Relaxed crystal structures

La2Pd3P4 (P-4m2), relaxed in r2SCAN:
{"group": "P-4m2", "cell": {"a": 4.194, "c": 9.704}, "sites": [["La", "2g", 0, 0.5, 0.2657], ["Pd", "1a", 0, 0, 0], ["Pd", "1b", 0.5, 0.5, 0], ["Pd", "1c", 0.5, 0.5, 0.5], ["P", "2g", 0, 0.5, 0.635], ["P", "2g", 0, 0.5, 0.8645]]}

Na3LaP2 (P-3m1), relaxed in r2SCAN:
{"group": "P-3m1", "cell": {"a": 4.614, "c": 7.306}, "sites": [["La", "1a", 0, 0, 0], ["P", "2d", "1/3", "2/3", 0.23], ["Na", "2d", "1/3", "2/3", 0.6613], ["Na", "1b", 0, 0, 0.5]]}

Sr3LaP3 (R3c), relaxed in r2SCAN:
{"group": "R3c", "cell": {"a": 13.098, "c": 7.952}, "sites": [["La", "6a", 0, 0, 0.14], ["Sr", "18b", 0.8789, 0.2543, 0.6416], ["P", "18b", 0.8399, 0.0409, 0.4348]]}

Sr3LaP3 (Cc), relaxed in r2SCAN:
{"group": "Cc", "cell": {"a": 9.233, "b": 12.993, "c": 8.005, "beta": 125.2}, "sites": [["La", "4a", 0.185, 0.5655, 0.5], ["Sr", "4a", 0.1337, 0.7511, 0.1296], ["Sr", "4a", 0.2482, -0.0017, 0.3685], ["Sr", "4a", 0.4414, 0.686, 0.0069], ["P", "4a", 0.4261, 0.5596, 0.3701], ["P", "4a", 0.3207, 0.8106, 0.6316], ["P", "4a", 0.51, 0.8822, 0.2532]]}

Sr3LaP3 (C2), relaxed in r2SCAN:
{"group": "C2", "cell": {"a": 13.015, "b": 9.215, "c": 9.234, "beta": 134.87}, "sites": [["La", "4c", 0.8108, 0.065, 0.7477], ["Sr", "4c", 0.3151, 0.4388, 0.377], ["Sr", "4c", 0.0657, 0.3175, 0.7503], ["Sr", "4c", 0.5676, 0.1841, 0.8857], ["P", "4c", 0.7478, 0.2574, 0.3765], ["P", "4c", 0.1221, 0.0038, 0.8836], ["P", "2a", 0, 0.3644, 0], ["P", "2b", 0, 0.6247, 0.5]]}

Sr3LaP3 (Pm-3m), relaxed in r2SCAN:
{"group": "Pm-3m", "cell": {"a": 6.113}, "sites": [["La", "1a", 0, 0, 0], ["Sr", "3c", 0, 0.5, 0.5], ["P", "3d", 0.5, 0, 0]]}
